Relaxed crystal structures

Fe4Ni5Zn (C2/m), relaxed in r2SCAN:
{"group": "C2/m", "cell": {"a": 14.246, "b": 3.614, "c": 5.015, "beta": 118.87}, "sites": [["Zn", "2a", 0, 0, 0], ["Fe", "4i", 0.2018, 0, 0.8156], ["Fe", "4i", 0.3958, 0, 0.5809], ["Ni", "2c", 0, 0, 0.5], ["Ni", "4i", 0.1998, 0, 0.3079], ["Ni", "4i", 0.4029, 0, 0.0946]]}
